Relaxed structures from a DFT study of interstitial N at the coincidence interface of NiAl(110) with two sheets of graphene

They can include metastable forms and reference structures, such as a clean host or a free molecule. Learned potentials proposed many of the starting structures, and made any amorphous part.

A slab (Al54C80NNi54), relaxed in r2SCAN+rVV10 with the first 58 atoms held:
189
Lattice="8.5725 0 0 0 12.1234 0 0 0 30.2" pbc="T T F"
C 2.044 1.199 9.864
C 3.47 1.199 9.864
C 6.331 1.199 9.865
C 7.757 1.199 9.866
C 1.327 2.412 9.865
C 4.187 2.412 9.863
C 5.614 2.412 9.862
C 8.474 2.412 9.865
C 2.045 3.624 9.863
C 3.47 3.624 9.86
C 6.331 3.624 9.861
C 7.756 3.624 9.864
C 1.327 4.836 9.861
C 4.188 4.836 9.86
C 5.614 4.836 9.861
C 8.475 4.836 9.862
C 2.044 6.049 9.86
C 3.47 6.049 9.861
C 6.331 6.049 9.863
C 7.757 6.049 9.862
C 1.327 7.261 9.861
C 4.188 7.262 9.86
C 5.614 7.262 9.861
C 8.475 7.261 9.862
C 2.045 8.473 9.863
C 3.47 8.473 9.86
C 6.331 8.473 9.861
C 7.756 8.473 9.864
C 1.327 9.686 9.865
C 4.187 9.686 9.863
C 5.614 9.685 9.862
C 8.474 9.686 9.865
C 2.044 10.899 9.864
C 3.47 10.899 9.864
C 6.331 10.898 9.865
C 7.757 10.898 9.866
C 1.327 12.11 9.864
C 4.188 12.11 9.863
C 5.613 12.11 9.865
C 8.475 12.11 9.866
Al 0.838 2.009 13.417
Al 3.696 2.007 13.418
Al 6.553 2.006 13.42
Al 0.839 6.049 13.422
Al 3.695 6.049 13.416
Al 6.554 6.049 13.416
Al 0.838 10.088 13.417
Al 3.696 10.09 13.418
Al 6.553 10.091 13.42
Ni 2.267 4.027 13.597
Ni 5.124 4.03 13.598
Ni 7.98 4.028 13.596
Ni 2.267 8.07 13.597
Ni 5.124 8.068 13.598
Ni 7.98 8.07 13.596
Ni 2.263 12.11 13.598
Ni 5.123 12.11 13.597
Ni 7.985 12.11 13.596
C 0.567 1.128 6.497
C 3.429 1.128 6.497
C 4.854 1.128 6.497
C 7.715 1.128 6.497
C 1.286 2.34 6.496
C 2.71 2.34 6.496
C 5.572 2.34 6.496
C 6.997 2.34 6.496
C 0.567 3.553 6.495
C 3.429 3.553 6.495
C 4.854 3.553 6.495
C 7.715 3.553 6.495
C 1.286 4.765 6.495
C 2.71 4.765 6.494
C 5.572 4.765 6.495
C 6.997 4.765 6.495
C 0.567 5.977 6.494
C 3.429 5.977 6.494
C 4.854 5.977 6.494
C 7.715 5.977 6.495
C 1.286 7.19 6.495
C 2.71 7.189 6.494
C 5.572 7.19 6.495
C 6.997 7.189 6.495
C 0.567 8.402 6.495
C 3.429 8.402 6.495
C 4.854 8.402 6.495
C 7.715 8.402 6.495
C 1.286 9.614 6.496
C 2.71 9.614 6.496
C 5.572 9.614 6.496
C 6.997 9.614 6.496
C 0.567 10.826 6.497
C 3.429 10.827 6.497
C 4.854 10.826 6.497
C 7.715 10.827 6.497
C 1.286 12.039 6.497
C 2.71 12.039 6.497
C 5.572 12.039 6.497
C 6.997 12.039 6.497
Ni 2.27 2.005 15.534
Ni 5.124 2.011 15.535
Ni 7.978 2.006 15.533
Al 0.837 4.026 15.51
Al 3.693 4.029 15.51
Al 6.554 4.029 15.51
Ni 2.264 6.048 15.533
Ni 5.124 6.049 15.529
Ni 7.983 6.049 15.533
Al 0.837 8.071 15.51
Al 3.693 8.068 15.51
Al 6.554 8.068 15.51
Ni 2.269 10.092 15.533
Ni 5.124 10.086 15.535
Ni 7.978 10.092 15.534
Al 0.837 12.11 15.517
Al 3.699 12.11 15.514
Al 6.549 12.111 15.514
Al 0.838 2.004 17.537
Al 3.703 2.007 17.547
Al 6.545 2.007 17.547
Ni 2.268 4.026 17.523
Ni 5.124 4.033 17.519
Ni 7.98 4.025 17.523
Al 0.837 6.049 17.545
Al 3.69 6.048 17.538
Al 6.558 6.049 17.538
Ni 2.268 8.072 17.523
Ni 5.124 8.064 17.519
Ni 7.98 8.072 17.523
Al 0.837 10.093 17.537
Al 3.703 10.09 17.548
Al 6.545 10.09 17.547
Ni 2.281 12.11 17.53
Ni 5.124 12.11 17.544
Ni 7.966 12.111 17.53
Al 0.837 4.029 19.547
Ni 5.124 6.048 19.54
Al 0.838 8.068 19.547
Al 0.837 12.11 19.529
Ni 2.278 2.006 19.553
Ni 5.124 2.014 19.592
Ni 7.97 2.006 19.552
Al 3.697 4.031 19.555
Al 6.551 4.03 19.555
Ni 2.267 6.048 19.577
Ni 7.98 6.049 19.577
Al 3.697 8.066 19.555
Al 6.551 8.066 19.555
Ni 2.277 10.091 19.552
Ni 5.124 10.083 19.592
Ni 7.97 10.091 19.553
Al 3.713 12.111 19.595
Al 6.534 12.11 19.595
Al 0.837 2.024 21.524
Al 0.838 10.073 21.524
Al 3.673 2.009 21.592
Al 6.575 2.009 21.591
Ni 2.263 4.037 21.569
Ni 5.124 3.998 21.577
Ni 7.984 4.037 21.568
Al 0.837 6.048 21.594
Al 3.713 6.049 21.572
Al 6.534 6.048 21.573
Ni 2.263 8.06 21.568
Ni 5.124 8.098 21.577
Ni 7.985 8.06 21.569
Al 3.673 10.088 21.591
Al 6.574 10.088 21.592
Ni 2.223 12.11 21.565
Ni 8.025 12.11 21.565
Ni 5.124 12.11 21.691
Ni 5.124 1.944 23.512
Ni 2.176 2.059 23.468
Ni 8.071 2.057 23.468
Ni 2.305 6.048 23.493
Ni 5.124 6.048 23.493
Ni 7.942 6.049 23.493
Ni 2.177 10.04 23.468
Ni 8.071 10.038 23.468
Ni 5.124 10.153 23.512
Al 3.706 4.012 23.672
Al 6.543 4.011 23.673
Al 0.836 4.091 23.703
Al 0.839 8.006 23.703
Al 3.705 8.085 23.673
Al 6.542 8.085 23.672
Al 0.837 12.11 23.746
Al 3.362 12.11 23.746
Al 6.885 12.11 23.746
N 5.124 12.11 23.976

A slab (Al54C80NNi54), relaxed in r2SCAN+rVV10 with the first 58 atoms held:
189
Lattice="8.5725 0 0 0 12.1234 0 0 0 30.2" pbc="T T F"
C 2.044 1.199 9.864
C 3.47 1.199 9.864
C 6.331 1.199 9.865
C 7.757 1.199 9.866
C 1.327 2.412 9.865
C 4.187 2.412 9.863
C 5.614 2.412 9.862
C 8.474 2.412 9.865
C 2.045 3.624 9.863
C 3.47 3.624 9.86
C 6.331 3.624 9.861
C 7.756 3.624 9.864
C 1.327 4.836 9.861
C 4.188 4.836 9.86
C 5.614 4.836 9.861
C 8.475 4.836 9.862
C 2.044 6.049 9.86
C 3.47 6.049 9.861
C 6.331 6.049 9.863
C 7.757 6.049 9.862
C 1.327 7.261 9.861
C 4.188 7.262 9.86
C 5.614 7.262 9.861
C 8.475 7.261 9.862
C 2.045 8.473 9.863
C 3.47 8.473 9.86
C 6.331 8.473 9.861
C 7.756 8.473 9.864
C 1.327 9.686 9.865
C 4.187 9.686 9.863
C 5.614 9.685 9.862
C 8.474 9.686 9.865
C 2.044 10.899 9.864
C 3.47 10.899 9.864
C 6.331 10.898 9.865
C 7.757 10.898 9.866
C 1.327 12.11 9.864
C 4.188 12.11 9.863
C 5.613 12.11 9.865
C 8.475 12.11 9.866
Al 0.838 2.009 13.417
Al 3.696 2.007 13.418
Al 6.553 2.006 13.42
Al 0.839 6.049 13.422
Al 3.695 6.049 13.416
Al 6.554 6.049 13.416
Al 0.838 10.088 13.417
Al 3.696 10.09 13.418
Al 6.553 10.091 13.42
Ni 2.267 4.027 13.597
Ni 5.124 4.03 13.598
Ni 7.98 4.028 13.596
Ni 2.267 8.07 13.597
Ni 5.124 8.068 13.598
Ni 7.98 8.07 13.596
Ni 2.263 12.11 13.598
Ni 5.123 12.11 13.597
Ni 7.985 12.11 13.596
N 4.13 6.013 4.81
C 3.344 6.013 6.013
C 4.915 6.013 6.014
C 2.672 4.776 6.348
C 5.586 4.776 6.348
C 2.672 7.25 6.347
C 5.586 7.25 6.349
C 3.408 3.589 6.407
C 4.85 3.59 6.408
C 0.546 6.013 6.449
C 7.713 6.013 6.449
C 3.408 8.436 6.407
C 4.85 8.437 6.408
C 1.275 2.372 6.547
C 2.698 2.377 6.516
C 5.56 2.377 6.517
C 6.984 2.373 6.547
C 0.554 3.579 6.535
C 7.705 3.579 6.534
C 1.269 4.789 6.465
C 6.991 4.789 6.464
C 1.268 7.237 6.463
C 6.99 7.237 6.465
C 0.554 8.447 6.534
C 7.704 8.447 6.535
C 2.698 9.649 6.516
C 5.56 9.649 6.517
C 1.274 9.653 6.546
C 6.984 9.654 6.548
C 0.555 1.161 6.574
C 3.417 1.162 6.556
C 4.841 1.163 6.556
C 7.703 1.16 6.574
C 0.555 10.866 6.574
C 3.417 10.863 6.556
C 4.841 10.864 6.556
C 7.703 10.866 6.574
C 1.272 12.075 6.577
C 2.7 12.075 6.574
C 5.559 12.075 6.575
C 6.986 12.075 6.578
Ni 2.266 2.008 15.534
Ni 5.124 2.007 15.534
Ni 7.982 2.008 15.534
Al 0.837 4.028 15.511
Al 3.695 4.028 15.511
Al 6.553 4.028 15.511
Ni 2.267 6.049 15.534
Ni 5.124 6.049 15.533
Ni 7.981 6.049 15.534
Al 0.837 8.069 15.511
Al 3.695 8.069 15.511
Al 6.553 8.069 15.511
Ni 2.266 10.09 15.534
Ni 5.124 10.09 15.534
Ni 7.982 10.09 15.534
Al 0.837 12.11 15.512
Al 3.695 12.11 15.511
Al 6.553 12.11 15.51
Al 0.837 2.008 17.545
Al 3.695 2.008 17.544
Al 6.553 2.008 17.544
Ni 2.266 4.028 17.525
Ni 5.124 4.028 17.525
Ni 7.981 4.028 17.525
Al 0.837 6.049 17.544
Al 3.695 6.049 17.545
Al 6.552 6.049 17.545
Ni 2.266 8.069 17.525
Ni 5.124 8.069 17.525
Ni 7.981 8.069 17.525
Al 0.837 10.09 17.545
Al 3.695 10.09 17.544
Al 6.553 10.09 17.544
Ni 2.266 12.11 17.525
Ni 5.124 12.11 17.525
Ni 7.981 12.11 17.525
Ni 2.266 2.007 19.573
Ni 5.124 2.008 19.572
Ni 7.981 2.007 19.572
Al 0.837 4.028 19.555
Al 3.695 4.028 19.555
Al 6.553 4.028 19.555
Ni 2.266 6.049 19.572
Ni 5.124 6.049 19.573
Ni 7.981 6.049 19.572
Al 0.837 8.069 19.555
Al 3.695 8.069 19.555
Al 6.553 8.069 19.555
Ni 2.266 10.09 19.573
Ni 5.124 10.09 19.572
Ni 7.981 10.09 19.573
Al 0.837 12.11 19.555
Al 3.695 12.11 19.555
Al 6.552 12.11 19.555
Al 0.837 2.007 21.585
Al 3.695 2.007 21.585
Al 6.553 2.007 21.585
Ni 2.266 4.028 21.568
Ni 5.124 4.028 21.568
Ni 7.981 4.028 21.568
Al 0.837 6.049 21.585
Al 3.695 6.049 21.585
Al 6.553 6.049 21.585
Ni 2.266 8.069 21.568
Ni 5.124 8.069 21.568
Ni 7.981 8.069 21.568
Al 0.837 10.09 21.585
Al 3.695 10.09 21.585
Al 6.553 10.09 21.585
Ni 2.266 12.11 21.568
Ni 5.124 12.11 21.568
Ni 7.981 12.11 21.568
Ni 2.266 2.007 23.496
Ni 5.124 2.007 23.496
Ni 7.981 2.007 23.496
Ni 2.266 6.049 23.496
Ni 5.124 6.049 23.496
Ni 7.981 6.049 23.496
Ni 2.266 10.09 23.496
Ni 5.124 10.09 23.496
Ni 7.981 10.09 23.496
Al 0.837 4.028 23.689
Al 3.695 4.028 23.689
Al 6.553 4.028 23.689
Al 0.837 8.069 23.689
Al 3.695 8.069 23.689
Al 6.553 8.069 23.689
Al 0.837 12.11 23.689
Al 3.695 12.11 23.689
Al 6.553 12.11 23.689

A slab (Al54C80NNi54), relaxed in r2SCAN+rVV10 with the first 58 atoms held:
189
Lattice="8.5725 0 0 0 12.1234 0 0 0 30.2" pbc="T T F"
C 2.044 1.199 9.864
C 3.47 1.199 9.864
C 6.331 1.199 9.865
C 7.757 1.199 9.866
C 1.327 2.412 9.865
C 4.187 2.412 9.863
C 5.614 2.412 9.862
C 8.474 2.412 9.865
C 2.045 3.624 9.863
C 3.47 3.624 9.86
C 6.331 3.624 9.861
C 7.756 3.624 9.864
C 1.327 4.836 9.861
C 4.188 4.836 9.86
C 5.614 4.836 9.861
C 8.475 4.836 9.862
C 2.044 6.049 9.86
C 3.47 6.049 9.861
C 6.331 6.049 9.863
C 7.757 6.049 9.862
C 1.327 7.261 9.861
C 4.188 7.262 9.86
C 5.614 7.262 9.861
C 8.475 7.261 9.862
C 2.045 8.473 9.863
C 3.47 8.473 9.86
C 6.331 8.473 9.861
C 7.756 8.473 9.864
C 1.327 9.686 9.865
C 4.187 9.686 9.863
C 5.614 9.685 9.862
C 8.474 9.686 9.865
C 2.044 10.899 9.864
C 3.47 10.899 9.864
C 6.331 10.898 9.865
C 7.757 10.898 9.866
C 1.327 12.11 9.864
C 4.188 12.11 9.863
C 5.613 12.11 9.865
C 8.475 12.11 9.866
Al 0.838 2.009 13.417
Al 3.696 2.007 13.418
Al 6.553 2.006 13.42
Al 0.839 6.049 13.422
Al 3.695 6.049 13.416
Al 6.554 6.049 13.416
Al 0.838 10.088 13.417
Al 3.696 10.09 13.418
Al 6.553 10.091 13.42
Ni 2.267 4.027 13.597
Ni 5.124 4.03 13.598
Ni 7.98 4.028 13.596
Ni 2.267 8.07 13.597
Ni 5.124 8.068 13.598
Ni 7.98 8.07 13.596
Ni 2.263 12.11 13.598
Ni 5.123 12.11 13.597
Ni 7.985 12.11 13.596
N 3.096 0.57 4.777
C 3.493 1.238 5.986
C 2.701 12.029 5.989
C 0.593 1.171 6.335
C 4.917 1.187 6.305
C 2.731 2.418 6.337
C 3.464 10.85 6.342
C 1.277 12.081 6.306
C 5.601 12.097 6.337
C 7.746 1.177 6.407
C 1.322 2.397 6.366
C 5.614 2.39 6.447
C 4.872 10.871 6.371
C 7.021 12.091 6.409
C 7.035 2.392 6.467
C 0.602 3.603 6.493
C 3.454 3.606 6.5
C 4.886 3.606 6.501
C 7.75 3.605 6.516
C 1.308 9.662 6.506
C 2.74 9.662 6.506
C 5.592 9.665 6.499
C 7.016 9.663 6.521
C 0.58 10.878 6.451
C 7.732 10.876 6.471
C 1.316 4.817 6.562
C 2.737 4.819 6.577
C 5.6 4.81 6.565
C 7.029 4.814 6.565
C 0.596 6.029 6.593
C 3.457 6.028 6.608
C 4.881 6.027 6.6
C 7.743 6.028 6.588
C 1.313 7.241 6.601
C 2.737 7.24 6.61
C 5.598 7.239 6.595
C 7.024 7.24 6.589
C 3.457 8.45 6.581
C 0.594 8.458 6.569
C 4.878 8.451 6.567
C 7.737 8.454 6.568
Ni 2.266 2.008 15.534
Ni 5.124 2.007 15.534
Ni 7.982 2.008 15.534
Al 0.837 4.028 15.511
Al 3.695 4.028 15.511
Al 6.553 4.028 15.511
Ni 2.267 6.049 15.534
Ni 5.124 6.049 15.534
Ni 7.981 6.049 15.534
Al 0.837 8.069 15.511
Al 3.695 8.069 15.511
Al 6.553 8.069 15.511
Ni 2.266 10.09 15.534
Ni 5.124 10.09 15.534
Ni 7.982 10.09 15.534
Al 0.837 12.11 15.512
Al 3.695 12.11 15.511
Al 6.553 12.11 15.51
Al 0.838 2.008 17.545
Al 3.695 2.008 17.544
Al 6.553 2.008 17.544
Ni 2.266 4.028 17.525
Ni 5.124 4.028 17.525
Ni 7.981 4.028 17.525
Al 0.837 6.049 17.544
Al 3.695 6.049 17.545
Al 6.552 6.049 17.545
Ni 2.266 8.069 17.525
Ni 5.124 8.069 17.525
Ni 7.981 8.069 17.525
Al 0.838 10.09 17.545
Al 3.695 10.09 17.545
Al 6.553 10.09 17.544
Ni 2.266 12.11 17.526
Ni 5.124 12.11 17.525
Ni 7.981 12.11 17.525
Ni 2.266 2.008 19.573
Ni 5.124 2.008 19.573
Ni 7.981 2.008 19.573
Al 0.838 4.028 19.555
Al 3.695 4.028 19.555
Al 6.553 4.028 19.555
Ni 2.266 6.049 19.572
Ni 5.124 6.049 19.573
Ni 7.981 6.049 19.572
Al 0.838 8.069 19.555
Al 3.695 8.069 19.555
Al 6.553 8.069 19.555
Ni 2.266 10.09 19.573
Ni 5.124 10.09 19.573
Ni 7.981 10.09 19.573
Al 0.837 12.11 19.555
Al 3.695 12.11 19.555
Al 6.552 12.11 19.555
Al 0.837 2.008 21.585
Al 3.695 2.008 21.585
Al 6.553 2.007 21.585
Ni 2.266 4.028 21.568
Ni 5.124 4.028 21.568
Ni 7.981 4.028 21.568
Al 0.838 6.049 21.585
Al 3.695 6.049 21.585
Al 6.553 6.049 21.585
Ni 2.266 8.069 21.568
Ni 5.124 8.069 21.568
Ni 7.981 8.069 21.568
Al 0.837 10.09 21.586
Al 3.695 10.09 21.585
Al 6.553 10.09 21.586
Ni 2.266 12.11 21.568
Ni 5.124 12.11 21.568
Ni 7.981 12.11 21.568
Ni 2.266 2.007 23.496
Ni 5.124 2.008 23.496
Ni 7.981 2.007 23.496
Ni 2.266 6.049 23.496
Ni 5.124 6.049 23.496
Ni 7.981 6.049 23.496
Ni 2.266 10.09 23.496
Ni 5.124 10.09 23.496
Ni 7.981 10.09 23.496
Al 0.838 4.028 23.69
Al 3.695 4.028 23.69
Al 6.553 4.028 23.69
Al 0.837 8.069 23.69
Al 3.695 8.069 23.69
Al 6.553 8.069 23.69
Al 0.838 12.11 23.69
Al 3.695 12.11 23.69
Al 6.553 12.11 23.69

A slab (Al54C80NNi54, net moment 1 μB), relaxed in r2SCAN+rVV10 with the first 58 atoms held:
189
Lattice="8.5725 0 0 0 12.1234 0 0 0 30.2" pbc="T T F"
C 2.044 1.199 9.864
C 3.47 1.199 9.864
C 6.331 1.199 9.865
C 7.757 1.199 9.866
C 1.327 2.412 9.865
C 4.187 2.412 9.863
C 5.614 2.412 9.862
C 8.474 2.412 9.865
C 2.045 3.624 9.863
C 3.47 3.624 9.86
C 6.331 3.624 9.861
C 7.756 3.624 9.864
C 1.327 4.836 9.861
C 4.188 4.836 9.86
C 5.614 4.836 9.861
C 8.475 4.836 9.862
C 2.044 6.049 9.86
C 3.47 6.049 9.861
C 6.331 6.049 9.863
C 7.757 6.049 9.862
C 1.327 7.261 9.861
C 4.188 7.262 9.86
C 5.614 7.262 9.861
C 8.475 7.261 9.862
C 2.045 8.473 9.863
C 3.47 8.473 9.86
C 6.331 8.473 9.861
C 7.756 8.473 9.864
C 1.327 9.686 9.865
C 4.187 9.686 9.863
C 5.614 9.685 9.862
C 8.474 9.686 9.865
C 2.044 10.899 9.864
C 3.47 10.899 9.864
C 6.331 10.898 9.865
C 7.757 10.898 9.866
C 1.327 12.11 9.864
C 4.188 12.11 9.863
C 5.613 12.11 9.865
C 8.475 12.11 9.866
Al 0.838 2.009 13.417
Al 3.696 2.007 13.418
Al 6.553 2.006 13.42
Al 0.839 6.049 13.422
Al 3.695 6.049 13.416
Al 6.554 6.049 13.416
Al 0.838 10.088 13.417
Al 3.696 10.09 13.418
Al 6.553 10.091 13.42
Ni 2.267 4.027 13.597
Ni 5.124 4.03 13.598
Ni 7.98 4.028 13.596
Ni 2.267 8.07 13.597
Ni 5.124 8.068 13.598
Ni 7.98 8.07 13.596
Ni 2.263 12.11 13.598
Ni 5.123 12.11 13.597
Ni 7.985 12.11 13.596
N 4.166 6.036 4.793
C 3.404 6.037 6.046
C 4.928 6.037 6.048
C 2.707 4.793 6.334
C 5.626 4.793 6.333
C 2.706 7.28 6.333
C 5.625 7.28 6.334
C 3.442 3.613 6.407
C 4.889 3.612 6.407
C 1.305 4.813 6.424
C 7.026 4.812 6.425
C 0.58 6.036 6.399
C 7.753 6.037 6.399
C 1.306 7.261 6.424
C 7.027 7.26 6.424
C 3.442 8.461 6.407
C 4.889 8.46 6.408
C 1.312 2.397 6.54
C 2.733 2.398 6.516
C 5.598 2.399 6.517
C 7.02 2.397 6.541
C 0.591 3.603 6.511
C 7.741 3.603 6.511
C 0.591 8.47 6.511
C 7.741 8.471 6.511
C 1.312 9.677 6.541
C 2.733 9.674 6.516
C 5.598 9.675 6.516
C 7.02 9.676 6.541
C 0.59 1.183 6.573
C 3.454 1.186 6.557
C 4.877 1.185 6.557
C 7.741 1.183 6.573
C 0.59 10.89 6.573
C 3.454 10.888 6.557
C 4.877 10.887 6.557
C 7.741 10.89 6.573
C 1.309 12.098 6.578
C 2.737 12.098 6.575
C 5.595 12.098 6.576
C 7.023 12.098 6.579
Ni 2.266 2.008 15.533
Ni 5.124 2.007 15.534
Ni 7.982 2.008 15.534
Al 0.837 4.028 15.511
Al 3.695 4.028 15.511
Al 6.553 4.028 15.511
Ni 2.267 6.049 15.534
Ni 5.124 6.049 15.533
Ni 7.981 6.049 15.534
Al 0.837 8.069 15.511
Al 3.695 8.069 15.512
Al 6.553 8.069 15.511
Ni 2.266 10.09 15.534
Ni 5.124 10.09 15.534
Ni 7.982 10.09 15.534
Al 0.837 12.11 15.512
Al 3.695 12.11 15.511
Al 6.553 12.11 15.51
Al 0.837 2.008 17.545
Al 3.695 2.007 17.544
Al 6.553 2.007 17.544
Ni 2.266 4.028 17.525
Ni 5.124 4.028 17.525
Ni 7.981 4.028 17.525
Al 0.837 6.049 17.544
Al 3.695 6.049 17.545
Al 6.552 6.049 17.545
Ni 2.266 8.069 17.525
Ni 5.124 8.069 17.525
Ni 7.981 8.069 17.525
Al 0.837 10.09 17.545
Al 3.695 10.09 17.545
Al 6.553 10.09 17.544
Ni 2.266 12.11 17.526
Ni 5.124 12.11 17.525
Ni 7.981 12.11 17.526
Ni 2.266 2.007 19.573
Ni 5.124 2.007 19.573
Ni 7.981 2.007 19.573
Al 0.837 4.028 19.555
Al 3.695 4.028 19.555
Al 6.553 4.028 19.555
Ni 2.266 6.049 19.573
Ni 5.124 6.049 19.573
Ni 7.981 6.049 19.573
Al 0.837 8.069 19.555
Al 3.695 8.069 19.555
Al 6.553 8.069 19.555
Ni 2.266 10.09 19.573
Ni 5.124 10.09 19.573
Ni 7.981 10.09 19.573
Al 0.837 12.11 19.555
Al 3.695 12.11 19.555
Al 6.552 12.11 19.555
Al 0.837 2.007 21.585
Al 3.695 2.007 21.585
Al 6.553 2.007 21.585
Ni 2.266 4.028 21.568
Ni 5.124 4.028 21.568
Ni 7.981 4.028 21.568
Al 0.837 6.049 21.585
Al 3.695 6.049 21.585
Al 6.553 6.049 21.585
Ni 2.266 8.069 21.568
Ni 5.124 8.069 21.568
Ni 7.981 8.069 21.568
Al 0.837 10.09 21.585
Al 3.695 10.09 21.585
Al 6.553 10.09 21.585
Ni 2.266 12.11 21.568
Ni 5.124 12.11 21.568
Ni 7.981 12.11 21.568
Ni 2.266 2.007 23.496
Ni 5.124 2.007 23.496
Ni 7.981 2.007 23.496
Ni 2.266 6.049 23.496
Ni 5.124 6.049 23.496
Ni 7.981 6.049 23.496
Ni 2.266 10.09 23.496
Ni 5.124 10.09 23.496
Ni 7.981 10.09 23.496
Al 0.837 4.028 23.689
Al 3.695 4.028 23.69
Al 6.553 4.028 23.69
Al 0.837 8.069 23.689
Al 3.695 8.069 23.69
Al 6.553 8.069 23.69
Al 0.837 12.11 23.69
Al 3.695 12.11 23.69
Al 6.553 12.11 23.69
